Relaxed structures from a DFT study of interstitial H near the interface of amorphous HfO2 on amorphous InGaZnO4

They can include metastable forms and reference structures, such as a clean host or a free molecule. Learned potentials proposed many of the starting structures, and made any amorphous part.

A periodic cell (Ga20HHf40In20O160Zn20, net moment 1 μB), relaxed in r2SCAN:
261
Lattice="11 0 0 0 11 0 0 0 26.3517" pbc="T T T"
O 7.889 1.062 0.045
O 6.067 8.408 0.095
In 1.735 9.326 0.236
O 4.384 5.722 0.428
O 5.19 0.098 0.453
Ga 0.873 4.357 0.71
O 3.452 8.28 0.664
In 9.546 2.177 0.896
O 10.374 5.606 0.87
Zn 5.246 2.039 0.996
O 0.226 7.972 1.115
O 7.631 9.8 1.524
Zn 6.99 7.521 1.595
O 7.19 5.447 1.69
In 4.851 9.588 1.82
O 0.751 10.312 1.836
In 1.887 1.062 1.906
In 9.703 9.586 1.859
O 0.751 2.859 1.97
O 1.849 5.387 1.974
Zn 7.282 0.618 2.069
O 3.665 2.172 2.184
Ga 9.004 5.535 2.234
In 3.654 6.615 2.21
O 6.642 2.444 2.338
O 8.802 7.484 2.292
Ga 0.67 6.792 2.477
O 9.275 0.86 2.631
O 9.233 3.681 2.638
O 5.373 7.771 2.779
O 3.206 10.467 2.821
Zn 2.959 3.792 2.89
Zn 6.209 4.226 2.915
O 2.002 7.851 3.13
O 4.515 4.903 3.446
O 5.85 10.883 3.389
O 10.468 5.955 3.634
Ga 1.619 9.639 3.575
Zn 4.233 0.958 3.71
In 0.11 3.864 3.787
Zn 8.157 2.475 3.85
O 10.354 9.315 3.923
O 1.228 0.646 4.084
O 7.68 6.02 4.519
In 9.139 7.632 4.519
In 10.199 0.4 4.596
O 2.001 4.023 4.574
In 5.804 7.22 4.754
Ga 6.839 10.414 4.84
O 3.686 6.838 4.947
O 6.772 3.312 5.01
O 7.308 8.689 4.984
O 8.169 0.723 5.207
O 10.196 2.658 5.191
O 3.74 1.762 5.382
O 2.079 9.47 5.432
In 3.671 4.816 5.538
Ga 7.281 4.844 5.881
In 2.024 0.661 6.085
Zn 5.425 2.209 6.06
Ga 3.005 8.037 6.112
O 5.976 0.125 6.325
O 5.654 5.631 6.315
O 9.924 7.561 6.481
O 10.972 10.772 6.504
O 4.762 8.503 6.708
Zn 0.399 8.837 6.776
Ga 10.634 3.094 6.934
Ga 7.741 1.03 7.065
O 0.086 4.808 7.406
O 8.351 4.929 7.386
O 1.835 7.481 7.405
Ga 4.876 10.177 7.462
O 0.995 1.959 7.606
O 3.289 4.516 7.568
Ga 9.774 6.136 7.587
O 6.462 2.289 7.697
Zn 5.555 6.991 7.714
O 3.146 10.775 7.717
O 9.194 2.208 7.766
O 8.462 10.639 8.038
Zn 1.753 5.646 8.051
In 10.398 0.435 8.449
O 7.206 7.285 8.675
In 7.81 3.511 8.917
O 0.598 9.568 8.867
O 5.735 10.422 9.055
Zn 2.003 2.311 9.166
Ga 4.204 4.547 9.237
In 7.564 9.217 9.2
Ga 2.381 10.036 9.249
O 4.517 6.468 9.256
O 10.292 6.693 9.338
Zn 5.489 1.417 9.416
O 3.916 2.689 9.556
O 6.091 4.49 10.002
O 3.623 8.927 10.019
O 2.4 5.428 10.078
Ga 10.912 8.353 10.092
O 2.138 0.486 10.317
O 7.152 2.018 10.267
O 10.068 0.942 10.439
In 6.336 6.577 10.521
Ga 3.159 7.156 10.53
O 9.104 3.974 10.565
O 9.265 9.041 10.585
Ga 9.688 5.695 10.785
O 1.283 2.792 10.933
O 1.384 7.891 11.142
O 6.496 8.767 11.082
Ga 4.92 9.86 11.098
In 8.233 0.632 11.309
O 5.074 0.686 11.314
Zn 0.62 0.541 11.563
In 3.378 1.841 11.569
Ga 1.709 4.438 11.572
O 8.209 6.42 11.614
Zn 6.715 3.308 11.708
O 4.544 6.75 11.89
O 0.067 5.322 11.955
O 3.48 3.932 12.114
In 9.878 3.153 12.387
In 8.344 8.488 12.409
O 0.238 9.886 12.588
O 4.241 9.402 12.779
O 7.921 2.143 12.88
Ga 4.47 5.213 12.874
Ga 1.119 8.336 13.013
O 8.072 10.512 13.035
O 6.185 4.508 13.132
O 10.793 1.506 13.2
O 2.675 0.977 13.323
O 1.982 6.675 13.513
Zn 5.458 8.155 13.482
O 1.221 3.817 13.577
O 10.336 7.5 13.595
Zn 7.81 5.743 13.651
O 7.195 7.574 13.831
Zn 10.155 10.711 13.892
O 9.442 4.542 13.951
Hf 0.347 5.531 14.167
Zn 3.35 10.307 14.177
Hf 1.444 2.023 14.483
H 10.069 7.746 14.499
Hf 7.407 0.983 14.627
O 4.276 5.52 14.707
O 1.874 8.842 14.756
O 5.656 2.263 15.071
Hf 3.003 7.11 15.318
O 4.7 8.213 15.329
Hf 5.694 4.242 15.391
O 8.95 10.879 15.402
O 0.665 0.297 15.527
O 7.386 5.18 15.609
O 8.425 2.354 15.724
O 6.075 10.831 15.714
O 2.882 2.595 15.843
O 0.084 2.798 15.909
O 1.705 5.555 15.879
O 10.249 5.989 15.876
O 3.346 10.732 16.067
Hf 9.195 4.25 16.18
Hf 4.525 1.267 16.529
Hf 10.005 1.153 16.572
Hf 1.305 9.737 16.725
Hf 5.847 9.045 16.779
O 7.525 8.051 16.913
O 2.383 7.831 17.15
O 10.786 8.247 17.08
O 5.415 4.302 17.328
Hf 1.777 3.37 17.464
Hf 0.597 6.399 17.46
O 10.885 4.337 17.651
O 10.488 10.596 17.817
O 8.31 4.632 17.936
O 5.089 7.41 17.902
O 5.857 1.479 18.031
Hf 9.042 8.761 18.139
Hf 6.746 6.114 18.165
O 9.333 1.979 18.296
O 3.48 2.302 18.26
O 2.254 10.264 18.352
O 5.108 9.927 18.517
O 7.956 10.404 18.546
O 1.036 1.98 18.626
O 2.112 5.152 18.568
Hf 3.546 8.506 19.026
Hf 5.224 3.225 19.152
O 8.118 7.197 19.202
Hf 9.824 3.777 19.3
O 10.589 6.151 19.305
Hf 9.676 0.419 19.644
Hf 6.314 0.259 19.748
Hf 2.559 0.855 19.678
O 5.841 5.303 19.703
O 1.665 7.783 19.693
O 9.986 8.962 19.963
O 6.849 2.513 20.16
O 4.562 1.28 20.363
Hf 1.385 5.778 20.385
O 8.626 4.784 20.52
O 0.525 0.18 20.601
O 3.006 9.936 20.611
O 0.414 4.046 20.712
O 4.268 7.6 20.656
O 9.697 2.205 20.757
O 4.17 3.836 20.786
O 8.111 0.176 20.913
Hf 9.26 6.688 20.917
Hf 0.794 9.136 21.046
O 2.271 2.012 21.371
O 5.989 9.929 21.437
Hf 4.674 5.725 21.599
Hf 7.539 3.549 21.741
O 0.161 7.03 21.748
Hf 0.383 2.249 21.875
O 7.915 7.834 21.854
O 2.551 5.94 21.989
Hf 4.128 2.341 22.319
O 6.517 5.211 22.281
Hf 4.187 9.234 22.259
Hf 7.906 9.785 22.391
O 2.086 8.696 22.598
O 10.085 9.562 22.556
O 4.033 0.233 22.832
O 8.96 5.64 22.847
O 6.161 2.429 22.865
O 5.096 7.391 23.086
O 4.155 4.297 23.208
O 8.715 2.903 23.258
O 0.613 0.824 23.44
O 0.41 3.411 23.512
Hf 1.532 6.975 23.462
Hf 7.253 6.731 23.56
O 8.522 0.121 23.999
O 7.261 8.77 24.106
O 3.263 2.127 24.285
Hf 9.689 4.433 24.352
Hf 10.402 10.426 24.371
O 3.969 9.274 24.501
O 6.125 0.315 24.554
Hf 7.31 2.004 24.58
O 0.095 6.031 24.597
O 2.957 6.348 24.697
Hf 4.126 0.25 24.866
O 5.898 5.843 24.881
O 0.617 8.634 24.879
Hf 1.204 2.071 24.998
Hf 4.005 4.357 25.178
O 8.493 6.355 25.247
Hf 4.589 7.425 25.32
O 8.234 3.619 25.61
O 5.57 3.068 25.717
Hf 7.272 10.034 25.785
O 10.794 0.814 25.906
O 10.745 3.35 25.913
Hf 10.156 7.284 25.871
O 9.304 9.261 25.898
O 2.26 3.7 26
O 2.382 0.396 26.1
Zn 6.851 4.84 26.251

A periodic cell (Ga20HHf40In20O160Zn20, charge -1), relaxed in r2SCAN:
261
Lattice="11 0 0 0 11 0 0 0 26.3517" pbc="T T T"
O 7.865 1.062 0.071
O 6.048 8.402 0.111
In 1.73 9.318 0.235
O 4.377 5.719 0.44
O 5.176 0.095 0.458
Ga 0.859 4.349 0.719
O 3.443 8.277 0.673
In 9.53 2.172 0.911
O 10.352 5.588 0.874
Zn 5.245 2.03 1.019
O 0.228 7.956 1.118
O 7.609 9.791 1.539
Zn 6.989 7.533 1.614
O 7.18 5.447 1.719
In 4.841 9.587 1.829
O 0.751 10.299 1.837
In 1.873 1.053 1.915
In 9.694 9.595 1.863
O 0.74 2.857 1.984
O 1.845 5.384 1.968
Zn 7.285 0.615 2.098
O 3.651 2.163 2.188
In 3.65 6.612 2.224
Ga 8.996 5.525 2.251
O 8.806 7.481 2.29
O 6.629 2.435 2.378
Ga 0.667 6.783 2.482
O 9.291 0.819 2.615
O 9.215 3.665 2.67
O 5.367 7.771 2.79
O 3.196 10.461 2.837
Zn 2.943 3.785 2.881
Zn 6.218 4.227 2.959
O 1.995 7.844 3.13
O 4.503 4.887 3.446
O 5.835 10.88 3.395
O 10.464 5.941 3.632
Ga 1.602 9.63 3.583
Zn 4.223 0.957 3.725
In 0.101 3.853 3.811
Zn 8.13 2.489 3.905
O 10.355 9.313 3.923
O 1.213 0.646 4.086
O 7.688 6.027 4.533
In 9.142 7.633 4.523
In 10.184 0.391 4.615
O 1.998 4.032 4.564
In 5.803 7.254 4.773
O 3.68 6.84 4.925
Ga 6.827 10.429 4.853
O 6.735 3.359 5.04
O 7.32 8.709 4.953
O 8.144 0.764 5.18
O 10.189 2.637 5.207
O 3.731 1.775 5.385
O 2.045 9.447 5.434
In 3.687 4.824 5.516
Ga 7.277 4.88 5.923
In 2.002 0.671 6.088
Zn 5.4 2.21 6.117
Ga 2.997 8.027 6.107
O 5.957 0.141 6.324
O 5.671 5.71 6.336
O 9.959 7.536 6.458
O 10.973 10.786 6.519
O 4.761 8.534 6.649
Zn 0.391 8.839 6.797
Ga 10.63 3.059 6.958
Ga 7.741 1.026 7.075
O 0.11 4.786 7.314
O 8.345 4.966 7.429
O 1.851 7.443 7.406
O 3.323 4.435 7.511
Ga 4.859 10.184 7.465
O 0.993 1.948 7.633
Ga 9.819 6.117 7.575
O 6.482 2.288 7.713
Zn 5.632 7.107 7.726
O 3.11 10.763 7.675
O 9.184 2.209 7.797
O 8.472 10.571 7.91
Zn 1.778 5.579 8.01
In 10.342 0.406 8.492
O 7.175 7.517 8.773
O 0.563 9.532 8.878
In 7.805 3.522 8.977
O 4.506 6.453 9.149
O 5.653 10.464 9.069
Zn 2.01 2.278 9.193
Ga 4.251 4.508 9.178
Ga 2.348 10.013 9.201
O 10.359 6.616 9.308
Zn 5.505 1.403 9.473
In 7.593 9.416 9.458
O 3.927 2.648 9.557
O 6.088 4.552 9.883
O 3.64 8.893 9.859
O 2.43 5.317 9.988
Ga 10.987 8.244 10.13
O 2.17 0.446 10.318
O 7.092 2.104 10.36
Ga 3.184 7.084 10.36
O 10.053 0.948 10.497
O 9.243 3.932 10.524
In 6.332 6.596 10.506
O 9.386 8.822 10.748
Ga 9.71 5.678 10.791
O 1.267 2.757 10.962
O 1.556 7.843 11.028
Ga 4.776 9.817 11.056
In 8.114 0.452 11.28
O 6.256 8.682 11.332
O 5.055 0.588 11.42
Zn 0.613 0.467 11.532
Ga 1.714 4.424 11.548
In 3.391 1.801 11.589
O 8.181 6.324 11.584
O 4.478 6.668 11.82
Zn 6.721 3.186 11.859
O 0.161 5.472 11.911
O 3.49 3.889 12.075
In 9.925 2.991 12.313
In 8.419 8.394 12.56
O 0.56 9.835 12.615
O 3.702 9.242 12.679
Ga 1.846 8.557 12.821
O 8.027 2.026 12.882
Ga 4.44 5.175 12.866
O 6.153 4.449 13.123
O 8.347 10.43 13.193
O 10.955 1.454 13.252
Zn 5.338 8.06 13.25
O 2.889 1.022 13.455
O 1.282 3.913 13.53
Zn 7.841 5.679 13.57
O 2.033 6.815 13.567
O 10.103 7.471 13.692
O 7.068 7.454 13.774
O 9.513 4.485 13.869
Zn 10.363 10.564 13.883
Hf 0.339 5.654 14.074
Zn 3.409 10.335 14.322
Hf 1.558 2.12 14.444
H 9.798 7.577 14.608
Hf 7.717 0.893 14.685
O 4.278 5.519 14.689
O 1.982 8.918 14.928
O 5.863 2.269 15.099
O 4.722 8.244 15.169
Hf 5.713 4.238 15.36
Hf 3.034 7.126 15.388
O 7.426 5.13 15.529
O 9.32 10.891 15.488
O 0.975 0.37 15.695
O 8.684 2.323 15.763
O 3.052 2.67 15.83
O 10.267 5.987 15.839
O 6.427 10.816 15.757
O 0.298 2.865 15.9
O 1.71 5.561 15.87
Hf 9.217 4.27 16.133
O 3.89 10.646 16.161
Hf 4.678 1.384 16.539
Hf 10.286 1.225 16.678
Hf 5.734 9.143 16.689
Hf 1.211 9.651 16.79
O 7.429 8.113 16.952
O 10.707 8.209 17.123
O 2.319 7.79 17.22
O 5.463 4.305 17.317
Hf 1.845 3.401 17.413
Hf 0.571 6.365 17.438
O 10.882 4.318 17.651
O 4.974 7.405 17.794
O 8.309 4.694 17.892
O 10.504 10.571 17.915
O 5.912 1.494 18.088
Hf 6.693 6.172 18.127
Hf 8.977 8.786 18.153
O 9.375 1.999 18.345
O 3.521 2.35 18.281
O 2.321 10.244 18.297
O 1.077 1.887 18.432
O 2.102 5.169 18.57
O 5.163 9.871 18.602
O 7.973 10.45 18.639
Hf 3.532 8.503 19.016
Hf 5.255 3.27 19.177
O 8.065 7.219 19.201
Hf 9.78 3.837 19.295
O 10.569 6.127 19.309
Hf 2.563 0.855 19.634
Hf 9.609 0.464 19.68
O 5.786 5.372 19.678
O 1.645 7.803 19.738
Hf 6.286 0.226 19.788
O 9.944 8.855 20.009
O 6.861 2.59 20.202
O 4.566 1.286 20.377
Hf 1.363 5.784 20.379
O 8.583 4.841 20.508
O 0.481 0.198 20.587
O 2.973 9.963 20.614
O 0.423 4.023 20.673
O 4.251 7.621 20.667
O 9.649 2.262 20.81
O 4.169 3.851 20.795
Hf 9.241 6.742 20.892
O 8.074 0.206 20.992
Hf 0.758 9.148 21.058
O 2.26 2.01 21.331
O 5.97 9.914 21.483
Hf 4.654 5.742 21.596
Hf 7.579 3.581 21.785
O 0.135 7.007 21.772
Hf 0.375 2.259 21.87
O 7.897 7.832 21.891
O 2.532 5.941 21.99
Hf 4.122 2.346 22.312
O 6.487 5.221 22.278
Hf 4.151 9.238 22.26
Hf 7.879 9.786 22.434
O 2.054 8.697 22.606
O 10.065 9.566 22.571
O 4.013 0.238 22.838
O 6.153 2.454 22.886
O 8.915 5.576 22.858
O 5.067 7.393 23.101
O 4.13 4.299 23.214
O 8.706 2.878 23.328
O 0.599 0.821 23.442
O 0.4 3.412 23.514
Hf 1.51 6.967 23.459
Hf 7.233 6.716 23.568
O 8.503 0.098 24.043
O 7.236 8.755 24.14
O 3.246 2.13 24.285
Hf 9.665 4.431 24.388
Hf 10.392 10.425 24.387
O 3.942 9.277 24.511
O 6.11 0.312 24.559
Hf 7.277 2.016 24.611
O 0.076 6.03 24.608
O 2.937 6.347 24.709
Hf 4.11 0.254 24.869
O 5.878 5.833 24.889
O 0.597 8.633 24.889
Hf 1.189 2.068 24.997
Hf 3.986 4.356 25.18
O 8.481 6.35 25.253
Hf 4.573 7.426 25.324
O 5.549 3.061 25.734
O 8.211 3.626 25.661
Hf 7.255 10.034 25.801
O 10.784 0.809 25.916
O 10.733 3.335 25.925
Hf 10.141 7.282 25.886
O 9.293 9.257 25.924
O 2.244 3.697 26.005
O 2.369 0.396 26.105
Zn 6.821 4.85 26.281

A periodic cell (Ga20HHf40In20O160Zn20, charge -1), relaxed in r2SCAN:
261
Lattice="11 0 0 0 11 0 0 0 26.3517" pbc="T T T"
O 7.898 1.059 0.045
O 6.077 8.397 0.096
In 1.745 9.314 0.244
O 4.388 5.713 0.431
O 5.195 0.089 0.451
Ga 0.87 4.349 0.714
O 3.463 8.271 0.667
In 9.557 2.166 0.912
O 10.364 5.588 0.861
Zn 5.255 2.03 1.008
O 0.242 7.953 1.116
O 7.628 9.799 1.526
Zn 6.997 7.516 1.606
O 7.194 5.441 1.702
In 4.859 9.584 1.828
O 0.757 10.3 1.833
In 1.886 1.053 1.918
In 9.706 9.585 1.867
O 0.745 2.849 1.969
O 1.852 5.382 1.97
Zn 7.297 0.616 2.085
O 3.667 2.163 2.182
Ga 9.009 5.529 2.24
In 3.665 6.604 2.224
O 6.657 2.44 2.336
O 8.815 7.483 2.28
Ga 0.684 6.788 2.488
O 9.296 0.831 2.623
O 9.237 3.67 2.647
O 5.381 7.769 2.784
O 3.209 10.459 2.821
Zn 2.969 3.783 2.897
Zn 6.227 4.218 2.951
O 2.015 7.848 3.13
O 4.518 4.898 3.441
O 5.851 10.883 3.388
O 10.472 5.949 3.63
Ga 1.621 9.634 3.585
Zn 4.231 0.949 3.72
In 0.116 3.857 3.798
Zn 8.167 2.478 3.878
O 10.371 9.307 3.924
O 1.231 0.64 4.083
O 7.688 6.028 4.515
In 9.15 7.632 4.526
In 10.205 0.39 4.613
O 2.008 4.027 4.571
In 5.808 7.239 4.771
Ga 6.843 10.423 4.844
O 3.688 6.834 4.944
O 6.761 3.337 4.996
O 7.324 8.701 4.967
O 8.168 0.744 5.192
O 10.197 2.649 5.196
O 3.737 1.765 5.381
O 2.087 9.467 5.434
In 3.685 4.813 5.544
Ga 7.287 4.858 5.885
In 2.025 0.66 6.098
Zn 5.417 2.217 6.072
Ga 3.011 8.033 6.117
O 5.976 0.132 6.323
O 5.667 5.653 6.322
O 9.943 7.56 6.48
O 10.984 10.778 6.519
O 4.775 8.507 6.691
Zn 0.404 8.843 6.8
Ga 10.64 3.09 6.943
Ga 7.752 1.037 7.067
O 0.102 4.809 7.376
O 8.36 4.939 7.386
O 1.847 7.483 7.416
Ga 4.886 10.176 7.466
O 0.999 1.96 7.62
O 3.3 4.513 7.57
Ga 9.791 6.134 7.587
O 6.473 2.298 7.688
Zn 5.58 7.016 7.728
O 3.152 10.768 7.72
O 9.198 2.213 7.778
O 8.484 10.62 7.989
Zn 1.762 5.641 8.055
In 10.39 0.441 8.484
O 7.223 7.325 8.689
In 7.81 3.531 8.925
O 0.605 9.566 8.884
O 5.735 10.429 9.061
Zn 2.008 2.307 9.18
Ga 4.212 4.55 9.242
O 4.521 6.481 9.253
O 10.335 6.665 9.335
In 7.595 9.255 9.253
Ga 2.392 10.034 9.256
Zn 5.493 1.418 9.412
O 3.92 2.681 9.56
O 6.084 4.507 10.002
O 3.637 8.929 10.028
O 2.421 5.41 10.078
Ga 10.947 8.321 10.1
O 2.143 0.479 10.332
O 7.133 2.059 10.276
O 10.027 0.955 10.486
O 9.156 3.967 10.538
In 6.352 6.582 10.519
Ga 3.177 7.151 10.533
O 9.308 8.981 10.626
Ga 9.719 5.686 10.795
O 1.277 2.778 10.949
O 6.495 8.742 11.123
Ga 4.93 9.852 11.112
O 1.42 7.878 11.155
In 8.129 0.551 11.278
O 5.103 0.678 11.336
Zn 0.605 0.525 11.558
In 3.393 1.822 11.576
Ga 1.723 4.423 11.574
O 8.225 6.385 11.625
Zn 6.675 3.275 11.728
O 4.55 6.736 11.902
O 0.107 5.341 11.964
O 3.499 3.915 12.106
In 9.845 3.07 12.337
In 8.364 8.454 12.438
O 0.296 9.891 12.621
O 4.243 9.386 12.793
O 7.905 2.091 12.881
Ga 4.473 5.199 12.879
Ga 1.145 8.325 13.024
O 6.184 4.478 13.148
O 8.118 10.479 13.091
O 10.813 1.497 13.236
O 2.72 0.976 13.352
O 2.002 6.667 13.536
Zn 5.467 8.125 13.467
O 1.277 3.815 13.586
Zn 7.83 5.703 13.629
O 10.358 7.495 13.607
O 7.198 7.531 13.841
O 9.468 4.495 13.93
Zn 10.13 10.697 13.864
Hf 0.358 5.503 14.15
Zn 3.362 10.292 14.191
Hf 1.463 2.018 14.478
H 10.1 7.735 14.514
Hf 7.44 0.955 14.642
O 4.283 5.496 14.718
O 1.89 8.827 14.785
O 5.682 2.243 15.089
Hf 3.015 7.087 15.333
O 4.715 8.185 15.331
Hf 5.709 4.222 15.391
O 8.989 10.864 15.439
O 0.714 0.301 15.569
O 7.406 5.149 15.595
O 8.463 2.335 15.728
O 6.1 10.814 15.731
O 2.908 2.578 15.856
O 0.118 2.799 15.919
O 1.719 5.53 15.896
O 10.264 5.97 15.866
O 3.39 10.697 16.09
Hf 9.21 4.234 16.17
Hf 4.54 1.254 16.537
Hf 10.047 1.143 16.584
Hf 1.318 9.72 16.732
Hf 5.845 9.032 16.776
O 7.528 8.047 16.922
O 10.791 8.233 17.085
O 2.392 7.81 17.169
O 5.439 4.297 17.337
Hf 1.789 3.362 17.459
Hf 0.602 6.382 17.455
O 10.894 4.327 17.66
O 10.496 10.58 17.841
O 8.322 4.626 17.932
O 5.093 7.396 17.913
O 5.868 1.469 18.045
Hf 9.05 8.756 18.142
Hf 6.75 6.103 18.171
O 9.346 1.97 18.304
O 3.491 2.296 18.273
O 2.267 10.251 18.362
O 5.122 9.911 18.532
O 1.047 1.963 18.62
O 2.119 5.142 18.577
O 7.967 10.397 18.567
Hf 3.553 8.497 19.032
Hf 5.235 3.218 19.158
O 8.123 7.19 19.204
Hf 9.825 3.774 19.3
O 10.597 6.143 19.308
Hf 9.676 0.417 19.651
Hf 2.565 0.848 19.681
O 5.845 5.299 19.712
O 1.674 7.778 19.71
Hf 6.318 0.246 19.757
O 9.989 8.932 19.975
O 6.859 2.513 20.169
O 4.571 1.272 20.373
Hf 1.39 5.769 20.387
O 8.627 4.784 20.517
O 0.525 0.172 20.606
O 3.012 9.93 20.622
O 0.419 4.038 20.714
O 4.274 7.593 20.666
O 9.698 2.205 20.767
O 4.177 3.828 20.792
O 8.115 0.172 20.928
Hf 9.267 6.687 20.916
Hf 0.798 9.129 21.054
O 2.275 2.005 21.375
O 5.996 9.918 21.447
Hf 4.679 5.717 21.606
Hf 7.555 3.546 21.75
O 0.165 7.019 21.757
Hf 0.387 2.246 21.881
O 7.922 7.824 21.862
O 2.555 5.931 21.994
Hf 4.135 2.333 22.324
O 6.521 5.202 22.287
Hf 4.192 9.227 22.266
Hf 7.913 9.776 22.401
O 2.09 8.688 22.607
O 10.092 9.553 22.562
O 4.039 0.226 22.838
O 8.961 5.62 22.846
O 6.169 2.426 22.869
O 5.101 7.382 23.093
O 4.159 4.29 23.214
O 8.725 2.89 23.269
O 0.617 0.816 23.443
O 0.417 3.406 23.516
Hf 1.535 6.965 23.467
Hf 7.258 6.721 23.566
O 8.528 0.109 24.005
O 7.264 8.763 24.111
O 3.268 2.121 24.289
Hf 9.689 4.429 24.363
Hf 10.409 10.417 24.38
O 3.977 9.267 24.505
O 6.131 0.31 24.556
Hf 7.314 2.001 24.589
O 0.098 6.024 24.603
O 2.961 6.34 24.7
Hf 4.131 0.243 24.873
O 5.904 5.834 24.887
O 0.622 8.625 24.884
Hf 1.207 2.06 25.003
Hf 4.005 4.349 25.184
O 8.5 6.352 25.242
Hf 4.596 7.416 25.328
O 8.226 3.625 25.609
O 5.569 3.059 25.723
Hf 7.275 10.03 25.791
O 10.801 0.802 25.908
O 10.743 3.334 25.914
Hf 10.16 7.277 25.881
O 9.309 9.254 25.905
O 2.256 3.696 25.999
O 2.386 0.389 26.099
Zn 6.839 4.829 26.27
